Relaxed structures from a DFT study of Ga on Al's site at the antiphase boundary on (110) in AlAs (F-43m)

They can include metastable forms and reference structures, such as a clean host or a free molecule. Learned potentials proposed many of the starting structures, and made any amorphous part.

A guest at one site (Al107As108Ga), relaxed in r2SCAN:
216
Lattice="0 11.3577 0 -12.0466 0 0 0 0 36.3408" pbc="T T T"
Al -10.039 3.053 0.907
Al -6.023 3.054 0.906
Al -2.007 3.053 0.907
As -8.032 4.472 0.891
As -4.015 4.472 0.891
As 0 4.472 0.89
Al -10.039 8.733 0.906
Al -6.024 8.731 0.908
Al -2.008 8.733 0.906
As -8.031 10.15 0.891
As -4.016 10.15 0.891
As 0 10.151 0.898
Al -8.031 0.217 2.889
Al -4.015 0.217 2.889
Al 0 0.215 2.901
As -10.04 1.633 2.926
As -6.023 1.634 2.925
As -2.007 1.633 2.926
Al -8.033 5.892 2.892
Al -4.014 5.892 2.891
Al 0 5.895 2.889
As -10.039 7.312 2.925
As -6.024 7.308 2.927
As -2.008 7.312 2.925
Al -10.046 3.066 4.936
Al -6.023 3.077 4.93
Al -2.001 3.066 4.936
As -8.036 4.475 4.884
As -4.011 4.475 4.884
As 0 4.479 4.881
Al -10.042 8.758 4.927
Al -6.023 8.756 4.928
Al -2.005 8.758 4.927
As -8.031 10.16 4.881
As -4.015 10.16 4.881
As 0 10.162 4.897
As -10.056 1.525 6.897
As -6.024 1.545 6.892
As -1.991 1.526 6.897
As -10.039 7.221 6.887
As -6.023 7.222 6.89
As -2.007 7.221 6.887
Ga 0 0.034 7.043
Al -8.035 0.087 6.981
Al -4.013 0.087 6.981
Al -8.03 5.761 6.982
Al -4.016 5.761 6.982
Al 0 5.76 6.983
Al -8.032 4.175 8.963
Al -4.015 4.175 8.963
Al 0 4.172 8.964
As -10.037 8.399 9.047
As -2.01 8.399 9.048
Al 0 9.848 8.976
Al -8.026 9.858 8.962
Al -4.021 9.858 8.962
As -10.038 2.714 9.051
As -6.023 2.717 9.056
As -2.008 2.714 9.051
As -6.024 8.392 9.055
Al -10.034 1.188 11.016
Al -6.023 1.184 11.018
Al -2.013 1.188 11.016
Al -10.042 6.866 11.017
Al -6.024 6.861 11.019
Al -2.006 6.865 11.017
As -8.034 5.459 11.064
As -4.013 5.459 11.064
As 0 5.458 11.065
As -8.031 11.135 11.067
As -4.016 11.135 11.067
As 0 11.144 11.062
As -10.039 2.626 13.023
As -6.024 2.628 13.022
As -2.008 2.626 13.023
As -10.039 8.305 13.023
As -6.023 8.303 13.023
As -2.008 8.305 13.023
Al -8.032 4.045 13.058
Al -4.015 4.045 13.058
Al 0 4.044 13.058
Al -8.031 9.721 13.06
Al -4.016 9.721 13.06
Al 0 9.722 13.055
Al -10.039 1.205 15.042
Al -6.024 1.207 15.042
Al -2.008 1.205 15.042
Al -10.039 6.884 15.043
Al -6.024 6.884 15.043
Al -2.008 6.884 15.043
As -8.032 5.466 15.058
As -4.015 5.466 15.058
As 0 5.465 15.058
As -8.031 11.145 15.058
As -4.016 11.145 15.058
As 0 11.145 15.054
As -10.039 2.624 17.058
As -6.024 2.624 17.058
As -2.008 2.624 17.058
Al -8.032 4.045 17.058
Al -4.016 4.045 17.058
Al 0 4.045 17.058
As -10.039 8.303 17.058
As -6.024 8.303 17.059
As -2.008 8.303 17.058
Al -8.031 9.724 17.058
Al -4.016 9.724 17.058
Al 0 9.724 17.056
Al -10.039 1.204 19.074
Al -6.024 1.204 19.074
Al -2.008 1.204 19.074
As -8.032 5.465 19.059
As -4.016 5.465 19.059
As 0 5.465 19.059
Al -10.039 6.883 19.074
Al -6.024 6.883 19.074
Al -2.008 6.883 19.074
As -8.031 11.143 19.059
As -4.016 11.143 19.059
As 0 11.143 19.057
As -10.039 2.624 21.094
As -6.024 2.624 21.094
As -2.008 2.624 21.094
Al -8.031 4.041 21.058
Al -4.016 4.041 21.058
Al 0 4.041 21.058
As -10.039 8.303 21.093
As -6.024 8.303 21.094
As -2.008 8.303 21.093
Al -8.031 9.72 21.058
Al -4.016 9.72 21.058
Al 0 9.72 21.057
Al -10.039 1.182 23.099
Al -6.024 1.182 23.099
Al -2.008 1.182 23.099
As -8.031 5.455 23.051
As -4.016 5.455 23.051
As 0 5.455 23.051
Al -10.039 6.861 23.099
Al -6.024 6.861 23.099
Al -2.008 6.861 23.099
As -8.031 11.134 23.051
As -4.016 11.134 23.051
As 0 11.134 23.05
As -10.039 2.715 25.063
As -6.024 2.715 25.063
As -2.008 2.715 25.063
As -10.039 8.394 25.063
As -6.024 8.394 25.063
As -2.008 8.394 25.063
Al -8.031 4.175 25.154
Al -4.016 4.175 25.154
Al 0 4.175 25.154
Al -8.031 9.854 25.154
Al -4.016 9.854 25.154
Al 0 9.854 25.154
Al -8.031 0.083 27.136
Al -4.016 0.083 27.136
Al 0 0.083 27.136
Al -8.031 5.762 27.136
Al -4.016 5.762 27.136
Al 0 5.762 27.136
As -10.039 1.543 27.227
As -6.024 1.544 27.227
As -2.008 1.543 27.227
As -10.039 7.222 27.227
As -6.024 7.222 27.227
As -2.008 7.222 27.227
Al -10.039 3.077 29.191
Al -6.024 3.077 29.191
Al -2.008 3.077 29.191
As -8.031 4.482 29.239
As -4.016 4.482 29.239
As 0 4.482 29.239
Al -10.039 8.756 29.191
Al -6.024 8.755 29.191
Al -2.008 8.756 29.191
As -8.031 10.161 29.239
As -4.016 10.161 29.239
As 0 10.161 29.24
Al -8.031 0.217 31.232
Al -4.016 0.217 31.232
Al 0 0.217 31.234
As -10.039 1.634 31.196
As -6.024 1.635 31.196
As -2.008 1.634 31.196
Al -8.032 5.896 31.233
Al -4.016 5.896 31.233
Al 0 5.896 31.232
As -10.039 7.313 31.196
As -6.024 7.313 31.196
As -2.008 7.313 31.196
Al -10.039 3.054 33.217
Al -6.024 3.054 33.216
Al -2.008 3.054 33.217
As -8.032 4.473 33.231
As -4.016 4.473 33.231
As 0 4.473 33.231
Al -10.039 8.733 33.216
Al -6.024 8.733 33.216
Al -2.008 8.733 33.216
As -8.031 10.152 33.231
As -4.016 10.152 33.231
As 0 10.152 33.233
Al -8.031 0.213 35.232
Al -4.016 0.213 35.232
Al 0 0.213 35.236
As -10.039 1.634 35.232
As -6.024 1.635 35.231
As -2.008 1.634 35.232
Al -8.032 5.893 35.232
Al -4.015 5.893 35.232
Al 0 5.893 35.231
As -10.039 7.314 35.231
As -6.024 7.313 35.232
As -2.008 7.314 35.231

A guest at one site (Al107As108Ga), relaxed in r2SCAN:
216
Lattice="0 11.3577 0 -12.0466 0 0 0 0 36.3408" pbc="T T T"
Al -10.039 3.057 0.905
Al -6.024 3.056 0.905
Al -2.008 3.055 0.905
As -8.032 4.475 0.89
As -4.016 4.474 0.89
As -0.001 4.474 0.889
Al -10.04 8.735 0.905
Al -6.026 8.734 0.906
Al -2.008 8.734 0.906
As -8.033 10.154 0.891
As -4.017 10.152 0.891
As -0.001 10.153 0.891
Al -8.031 0.219 2.891
Al -4.016 0.218 2.889
Al -0.001 0.22 2.89
As -10.04 1.635 2.92
As -6.023 1.636 2.924
As -2.009 1.636 2.925
Al -12.045 5.896 2.888
Al -8.034 5.896 2.889
Al -4.016 5.897 2.889
As -10.039 7.315 2.925
As -6.025 7.313 2.925
As -2.008 7.313 2.926
Ga -10.04 3.075 4.932
Al -6.025 3.076 4.929
Al -2.009 3.077 4.929
As -8.031 4.484 4.883
As -4.017 4.483 4.881
As -0.003 4.484 4.883
Al -10.04 8.756 4.93
Al -6.023 8.756 4.929
Al -2.008 8.756 4.929
As -8.031 10.161 4.881
As -4.016 10.161 4.881
As -0.001 10.161 4.881
As -10.039 1.538 6.89
As -6.022 1.545 6.893
As -2.01 1.545 6.893
As -10.039 7.223 6.893
As -6.024 7.222 6.892
As -2.008 7.222 6.891
Al -8.028 0.085 6.982
Al -4.016 0.083 6.984
Al -0.004 0.085 6.983
Al -12.045 5.763 6.986
Al -8.032 5.763 6.986
Al -4.016 5.763 6.984
Al -8.031 4.175 8.966
Al -4.016 4.175 8.966
Al -0.001 4.174 8.966
Al -8.033 9.855 8.966
Al -4.017 9.853 8.966
Al -0.001 9.854 8.966
As -10.039 2.714 9.052
As -6.023 2.715 9.058
As -2.009 2.715 9.058
As -10.04 8.395 9.058
As -6.025 8.394 9.056
As -2.008 8.393 9.056
Al -10.039 1.183 11.018
Al -6.024 1.181 11.02
Al -2.008 1.181 11.021
Al -10.04 6.86 11.02
Al -6.024 6.86 11.02
Al -2.008 6.86 11.02
As -8.032 5.455 11.069
As -4.016 5.455 11.069
As 0 5.454 11.069
As -8.032 11.135 11.069
As -4.016 11.133 11.069
As 0 11.135 11.069
As -10.039 2.623 13.025
As -6.024 2.623 13.025
As -2.008 2.623 13.025
As -10.039 8.302 13.025
As -6.024 8.302 13.025
As -2.008 8.302 13.025
Al -8.032 4.04 13.061
Al -4.016 4.04 13.061
Al 0 4.04 13.061
Al -8.032 9.719 13.061
Al -4.016 9.719 13.061
Al 0 9.719 13.061
Al -10.039 1.202 15.044
Al -6.024 1.202 15.045
Al -2.008 1.203 15.045
Al -10.039 6.881 15.045
Al -6.024 6.881 15.044
Al -2.008 6.881 15.044
As -8.032 5.463 15.06
As -4.016 5.463 15.059
As 0 5.463 15.06
As -8.032 11.142 15.06
As -4.016 11.142 15.06
As -0.001 11.142 15.06
As -10.039 2.622 17.06
As -6.024 2.622 17.06
As -2.008 2.622 17.06
Al -8.032 4.042 17.06
Al -4.016 4.043 17.06
Al -0.001 4.042 17.06
As -10.039 8.3 17.06
As -6.024 8.3 17.06
As -2.008 8.3 17.06
Al -8.032 9.721 17.06
Al -4.016 9.721 17.06
Al -0.001 9.721 17.06
Al -10.039 1.202 19.075
Al -6.024 1.202 19.075
Al -2.008 1.202 19.075
As -8.032 5.463 19.061
As -4.016 5.463 19.06
As -0.001 5.463 19.06
Al -10.039 6.881 19.076
Al -6.024 6.881 19.075
Al -2.008 6.881 19.075
As -8.032 11.142 19.06
As -4.016 11.142 19.06
As -0.001 11.142 19.06
As -10.039 2.623 21.095
As -6.024 2.623 21.095
As -2.008 2.623 21.095
Al -8.032 4.04 21.059
Al -4.016 4.04 21.059
Al -0.001 4.04 21.059
As -10.039 8.301 21.095
As -6.024 8.301 21.095
As -2.008 8.301 21.095
Al -8.032 9.718 21.059
Al -4.016 9.718 21.059
Al -0.001 9.718 21.059
Al -10.04 1.181 23.1
Al -6.024 1.181 23.1
Al -2.008 1.181 23.1
As -8.032 5.454 23.052
As -4.016 5.454 23.051
As -0.001 5.454 23.051
Al -10.04 6.86 23.1
Al -6.024 6.86 23.1
Al -2.008 6.86 23.1
As -8.032 11.133 23.051
As -4.016 11.133 23.051
As -0.001 11.133 23.051
As -10.04 2.715 25.063
As -6.024 2.715 25.063
As -2.008 2.715 25.063
As -10.04 8.393 25.063
As -6.024 8.393 25.063
As -2.008 8.393 25.063
Al -8.032 4.174 25.155
Al -4.016 4.174 25.155
Al -0.001 4.174 25.155
Al -8.032 9.853 25.154
Al -4.016 9.853 25.155
Al -0.001 9.853 25.154
Al -8.032 0.084 27.136
Al -4.016 0.084 27.136
Al -0.001 0.083 27.136
Al -8.032 5.762 27.136
Al -4.016 5.762 27.136
Al -0.001 5.762 27.136
As -10.04 1.543 27.228
As -6.024 1.543 27.228
As -2.008 1.543 27.228
As -10.04 7.222 27.228
As -6.024 7.222 27.228
As -2.008 7.222 27.228
Al -10.04 3.077 29.191
Al -6.024 3.077 29.191
Al -2.009 3.077 29.191
As -8.032 4.482 29.239
As -4.016 4.482 29.239
As -0.001 4.482 29.239
Al -10.04 8.756 29.191
Al -6.024 8.756 29.191
Al -2.008 8.756 29.191
As -8.032 10.161 29.239
As -4.016 10.161 29.239
As -0.001 10.161 29.239
Al -8.032 0.218 31.232
Al -4.016 0.218 31.232
Al -0.001 0.218 31.232
As -10.04 1.635 31.196
As -6.024 1.635 31.196
As -2.009 1.635 31.196
Al -8.032 5.897 31.232
Al -4.016 5.897 31.232
Al -0.001 5.897 31.232
As -10.04 7.314 31.196
As -6.024 7.314 31.196
As -2.009 7.314 31.196
Al -10.04 3.055 33.215
Al -6.024 3.056 33.215
Al -2.009 3.056 33.215
As -8.032 4.474 33.23
As -4.016 4.474 33.23
As -0.001 4.474 33.23
Al -10.04 8.735 33.215
Al -6.024 8.734 33.215
Al -2.009 8.734 33.215
As -8.032 10.153 33.23
As -4.016 10.153 33.23
As -0.001 10.153 33.23
Al -8.032 0.216 35.231
Al -4.016 0.215 35.231
Al -0.001 0.215 35.231
As -10.04 1.636 35.231
As -6.024 1.636 35.231
As -2.009 1.636 35.231
Al -8.032 5.895 35.23
Al -4.016 5.894 35.231
Al -0.001 5.895 35.23
As -10.04 7.316 35.231
As -6.024 7.315 35.231
As -2.009 7.315 35.231

A guest at one site (Al107As108Ga), relaxed in r2SCAN:
216
Lattice="0 11.3577 0 -12.0466 0 0 0 0 36.3408" pbc="T T T"
Al -10.04 3.056 0.905
Al -6.023 3.057 0.905
Al -2.006 3.056 0.905
As -8.031 4.474 0.89
As -4.015 4.474 0.89
As 0 4.475 0.89
Al -10.037 8.735 0.907
Al -6.023 8.734 0.905
Al -2.009 8.736 0.906
As -8.03 10.153 0.89
As -4.016 10.153 0.89
As 0 10.151 0.885
Al -8.032 0.218 2.888
Al -4.015 0.217 2.888
Ga 0 0.215 2.886
As -10.039 1.636 2.924
As -6.023 1.636 2.924
As -2.009 1.636 2.924
Al -8.031 5.897 2.888
Al -4.015 5.898 2.888
Al 0 5.898 2.888
As -10.039 7.315 2.925
As -6.023 7.314 2.924
As -2.008 7.315 2.925
Al -10.041 3.076 4.93
Al -6.023 3.077 4.929
Al -2.005 3.076 4.93
As -8.032 4.481 4.88
As -4.014 4.481 4.879
As 0.001 4.483 4.881
Al -10.039 8.758 4.928
Al -6.023 8.756 4.929
Al -2.008 8.758 4.928
As -8.03 10.161 4.881
As -4.016 10.161 4.881
As 0 10.164 4.885
As -10.038 1.544 6.893
As -6.024 1.544 6.892
As -2.009 1.544 6.894
As -10.04 7.223 6.892
As -6.023 7.221 6.892
As -2.007 7.223 6.892
Al -8.031 0.083 6.983
Al -4.016 0.083 6.984
Al 0 0.087 6.983
Al -8.032 5.762 6.983
Al -4.015 5.761 6.982
Al 0 5.762 6.984
Al -8.031 4.175 8.965
Al -4.015 4.175 8.965
Al 0 4.175 8.966
Al -8.03 9.853 8.965
Al -4.016 9.853 8.965
Al 0 9.851 8.963
As -10.039 2.715 9.058
As -6.023 2.715 9.057
As -2.008 2.715 9.058
As -10.038 8.393 9.057
As -6.023 8.392 9.056
As -2.008 8.393 9.056
Al -10.039 1.18 11.02
Al -6.023 1.181 11.02
Al -2.008 1.18 11.02
Al -10.039 6.859 11.02
Al -6.023 6.859 11.02
Al -2.008 6.859 11.02
As -8.031 5.454 11.069
As -4.016 5.454 11.068
As 0 5.454 11.069
As -8.031 11.133 11.068
As -4.016 11.133 11.068
As 0 11.132 11.066
As -10.039 2.622 13.025
As -6.023 2.622 13.025
As -2.008 2.622 13.025
As -10.039 8.301 13.025
As -6.023 8.301 13.025
As -2.008 8.301 13.025
Al -8.031 4.039 13.061
Al -4.015 4.039 13.061
Al 0 4.039 13.061
Al -8.031 9.718 13.061
Al -4.016 9.718 13.061
Al 0 9.718 13.06
Al -10.039 1.201 15.044
Al -6.023 1.202 15.044
Al -2.008 1.201 15.044
Al -10.039 6.88 15.044
Al -6.023 6.88 15.044
Al -2.008 6.88 15.044
As -8.031 5.462 15.059
As -4.015 5.462 15.059
As 0 5.462 15.06
As -8.031 11.141 15.059
As -4.016 11.141 15.059
As 0 11.141 15.059
As -10.039 2.621 17.06
As -6.023 2.621 17.06
As -2.008 2.621 17.06
Al -8.031 4.041 17.06
Al -4.016 4.041 17.06
Al 0 4.041 17.06
As -10.039 8.299 17.06
As -6.023 8.299 17.06
As -2.008 8.299 17.06
Al -8.031 9.72 17.06
Al -4.016 9.72 17.06
Al 0 9.72 17.059
Al -10.039 1.201 19.075
Al -6.023 1.201 19.075
Al -2.008 1.201 19.075
As -8.031 5.462 19.06
As -4.016 5.462 19.06
As 0 5.462 19.06
Al -10.039 6.88 19.075
Al -6.023 6.88 19.075
Al -2.008 6.88 19.075
As -8.031 11.141 19.06
As -4.016 11.141 19.06
As 0 11.141 19.06
As -10.039 2.622 21.094
As -6.023 2.622 21.094
As -2.008 2.622 21.094
Al -8.031 4.039 21.059
Al -4.016 4.039 21.058
Al 0 4.039 21.059
As -10.039 8.301 21.094
As -6.023 8.301 21.094
As -2.008 8.301 21.094
Al -8.031 9.718 21.059
Al -4.016 9.718 21.059
Al 0 9.718 21.058
Al -10.039 1.18 23.1
Al -6.023 1.18 23.1
Al -2.008 1.18 23.1
As -8.031 5.454 23.051
As -4.016 5.454 23.051
As 0 5.454 23.051
Al -10.039 6.859 23.1
Al -6.023 6.859 23.1
Al -2.008 6.859 23.1
As -8.031 11.133 23.051
As -4.016 11.133 23.051
As 0 11.133 23.051
As -10.039 2.714 25.063
As -6.023 2.714 25.063
As -2.008 2.714 25.063
As -10.039 8.393 25.063
As -6.023 8.393 25.063
As -2.008 8.393 25.063
Al -8.031 4.174 25.154
Al -4.016 4.174 25.154
Al 0 4.174 25.154
Al -8.031 9.853 25.154
Al -4.016 9.853 25.154
Al 0 9.853 25.154
Al -8.031 0.083 27.136
Al -4.016 0.083 27.136
Al 0 0.083 27.136
Al -8.031 5.762 27.136
Al -4.016 5.762 27.136
Al 0 5.762 27.136
As -10.039 1.543 27.227
As -6.023 1.544 27.227
As -2.008 1.544 27.227
As -10.039 7.222 27.227
As -6.023 7.222 27.227
As -2.008 7.222 27.227
Al -10.039 3.077 29.19
Al -6.023 3.077 29.19
Al -2.008 3.077 29.19
As -8.031 4.483 29.239
As -4.016 4.483 29.239
As 0 4.483 29.239
Al -10.039 8.756 29.19
Al -6.023 8.756 29.19
Al -2.008 8.756 29.19
As -8.031 10.162 29.239
As -4.016 10.162 29.239
As 0 10.162 29.239
Al -8.031 0.219 31.231
Al -4.016 0.219 31.232
Al 0 0.219 31.232
As -10.039 1.636 31.196
As -6.023 1.636 31.196
As -2.008 1.636 31.196
Al -8.031 5.898 31.231
Al -4.016 5.898 31.232
Al 0 5.898 31.231
As -10.039 7.315 31.196
As -6.023 7.315 31.196
As -2.008 7.315 31.196
Al -10.039 3.057 33.215
Al -6.023 3.057 33.215
Al -2.008 3.057 33.215
As -8.031 4.475 33.23
As -4.015 4.475 33.23
As 0 4.475 33.23
Al -10.039 8.736 33.215
Al -6.023 8.735 33.215
Al -2.008 8.735 33.215
As -8.031 10.154 33.23
As -4.016 10.154 33.23
As 0 10.154 33.231
Al -8.031 0.216 35.23
Al -4.016 0.217 35.23
Al 0 0.219 35.23
As -10.038 1.638 35.23
As -6.023 1.637 35.23
As -2.008 1.638 35.23
Al -8.032 5.895 35.23
Al -4.015 5.895 35.231
Al 0 5.895 35.23
As -10.04 7.317 35.231
As -6.023 7.316 35.23
As -2.008 7.317 35.231

A guest at one site (Al107As108Ga), relaxed in r2SCAN:
216
Lattice="0 11.3577 0 -12.0466 0 0 0 0 36.3408" pbc="T T T"
Ga -10.04 3.058 0.905
Al -6.024 3.056 0.905
Al -2.008 3.055 0.905
As -8.029 4.477 0.89
As -4.016 4.476 0.89
As -0.003 4.477 0.89
Al -10.04 8.735 0.905
Al -6.023 8.735 0.905
Al -2.008 8.735 0.905
As -8.031 10.153 0.89
As -4.016 10.154 0.89
As -0.001 10.153 0.89
Al -8.03 0.22 2.887
Al -4.016 0.219 2.889
Al -0.001 0.22 2.887
As -10.039 1.634 2.925
As -6.023 1.636 2.924
As -2.008 1.636 2.924
Al -12.045 5.897 2.89
Al -8.033 5.897 2.889
Al -4.016 5.898 2.889
As -10.039 7.316 2.925
As -6.024 7.314 2.924
As -2.007 7.314 2.924
Al -10.039 3.078 4.927
Al -6.024 3.077 4.929
Al -2.008 3.078 4.929
As -8.031 4.483 4.881
As -4.016 4.483 4.881
As 0 4.483 4.882
Al -10.039 8.757 4.93
Al -6.024 8.757 4.929
Al -2.008 8.756 4.929
As -8.032 10.163 4.881
As -4.016 10.161 4.881
As 0 10.162 4.881
As -10.039 1.543 6.891
As -6.023 1.544 6.893
As -2.008 1.544 6.893
As -10.039 7.223 6.893
As -6.024 7.223 6.892
As -2.008 7.223 6.892
Al -8.031 0.084 6.985
Al -4.016 0.083 6.984
Al 0 0.083 6.984
Al -8.031 5.762 6.985
Al -4.016 5.763 6.984
Al 0 5.762 6.985
Al -8.031 4.175 8.966
Al -4.016 4.175 8.966
Al 0 4.175 8.966
Al -8.031 9.854 8.966
Al -4.016 9.853 8.966
Al 0 9.854 8.966
As -10.039 2.715 9.056
As -6.023 2.715 9.057
As -2.008 2.715 9.057
As -10.039 8.394 9.058
As -6.023 8.393 9.057
As -2.008 8.393 9.057
Al -10.039 1.181 11.02
Al -6.023 1.181 11.02
Al -2.008 1.181 11.02
Al -10.039 6.86 11.02
Al -6.024 6.86 11.02
Al -2.008 6.86 11.02
As -8.031 5.454 11.069
As -4.016 5.454 11.069
As 0 5.454 11.069
As -8.031 11.134 11.069
As -4.016 11.133 11.069
As 0 11.134 11.069
As -10.039 2.622 13.025
As -6.024 2.622 13.025
As -2.008 2.622 13.026
As -10.039 8.301 13.025
As -6.024 8.301 13.025
As -2.008 8.301 13.025
Al -8.031 4.039 13.061
Al -4.016 4.039 13.061
Al 0 4.039 13.062
Al -8.031 9.718 13.061
Al -4.016 9.718 13.061
Al 0 9.718 13.061
Al -10.039 1.202 15.045
Al -6.024 1.202 15.045
Al -2.008 1.202 15.045
Al -10.039 6.881 15.045
Al -6.024 6.881 15.045
Al -2.008 6.881 15.045
As -8.031 5.462 15.06
As -4.016 5.462 15.06
As 0 5.462 15.06
As -8.031 11.141 15.06
As -4.016 11.141 15.06
As 0 11.141 15.06
As -10.039 2.621 17.06
As -6.024 2.621 17.06
As -2.008 2.621 17.06
Al -8.031 4.042 17.06
Al -4.016 4.042 17.06
Al 0 4.042 17.06
As -10.039 8.3 17.06
As -6.024 8.3 17.06
As -2.008 8.3 17.06
Al -8.031 9.721 17.06
Al -4.016 9.721 17.06
Al 0 9.721 17.06
Al -10.039 1.202 19.076
Al -6.024 1.202 19.076
Al -2.008 1.202 19.076
As -8.031 5.462 19.06
As -4.016 5.462 19.06
As 0 5.462 19.06
Al -10.039 6.881 19.076
Al -6.024 6.881 19.075
Al -2.008 6.881 19.076
As -8.031 11.141 19.06
As -4.016 11.141 19.06
As 0 11.141 19.06
As -10.039 2.622 21.095
As -6.024 2.622 21.095
As -2.008 2.622 21.095
Al -8.032 4.039 21.059
Al -4.016 4.039 21.059
Al 0 4.039 21.059
As -10.039 8.301 21.095
As -6.024 8.301 21.095
As -2.008 8.301 21.095
Al -8.032 9.718 21.059
Al -4.016 9.718 21.059
Al 0 9.718 21.059
Al -10.039 1.181 23.1
Al -6.024 1.181 23.1
Al -2.008 1.181 23.1
As -8.032 5.454 23.051
As -4.016 5.454 23.051
As -0.001 5.454 23.051
Al -10.039 6.86 23.1
Al -6.024 6.86 23.1
Al -2.008 6.86 23.1
As -8.032 11.133 23.052
As -4.016 11.133 23.051
As -0.001 11.133 23.051
As -10.039 2.715 25.063
As -6.024 2.715 25.063
As -2.008 2.715 25.063
As -10.039 8.394 25.063
As -6.024 8.394 25.063
As -2.008 8.393 25.063
Al -8.032 4.175 25.155
Al -4.016 4.175 25.155
Al -0.001 4.175 25.155
Al -8.032 9.854 25.155
Al -4.016 9.853 25.155
Al -0.001 9.854 25.155
Al -8.032 0.084 27.136
Al -4.016 0.084 27.136
Al -0.001 0.084 27.136
Al -8.032 5.763 27.136
Al -4.016 5.763 27.136
Al -0.001 5.762 27.136
As -10.04 1.544 27.228
As -6.024 1.544 27.228
As -2.008 1.544 27.228
As -10.04 7.223 27.228
As -6.024 7.223 27.228
As -2.008 7.222 27.228
Al -10.04 3.077 29.192
Al -6.024 3.078 29.191
Al -2.009 3.078 29.191
As -8.032 4.483 29.24
As -4.016 4.483 29.239
As -0.001 4.483 29.239
Al -10.04 8.757 29.191
Al -6.024 8.757 29.191
Al -2.008 8.757 29.191
As -8.032 10.162 29.239
As -4.016 10.162 29.239
As -0.001 10.162 29.239
Al -8.031 0.219 31.232
Al -4.016 0.219 31.232
Al -0.001 0.219 31.232
As -10.04 1.636 31.197
As -6.024 1.636 31.196
As -2.009 1.636 31.196
Al -8.032 5.898 31.232
Al -4.016 5.898 31.232
Al -0.001 5.899 31.232
As -10.04 7.315 31.196
As -6.024 7.316 31.196
As -2.008 7.315 31.196
Al -10.039 3.059 33.216
Al -6.024 3.056 33.215
Al -2.009 3.056 33.215
As -8.031 4.476 33.23
As -4.016 4.475 33.231
As -0.001 4.475 33.23
Al -10.04 8.736 33.215
Al -6.025 8.736 33.215
Al -2.008 8.736 33.216
As -8.033 10.155 33.231
As -4.016 10.154 33.231
As 0 10.155 33.231
Al -8.03 0.218 35.233
Al -4.016 0.216 35.231
Al -0.002 0.217 35.233
As -10.039 1.636 35.229
As -6.023 1.638 35.231
As -2.009 1.638 35.23
Al -8.033 5.895 35.23
Al -4.016 5.896 35.231
Al 0.001 5.895 35.23
As -10.039 7.317 35.23
As -6.024 7.316 35.231
As -2.008 7.316 35.231
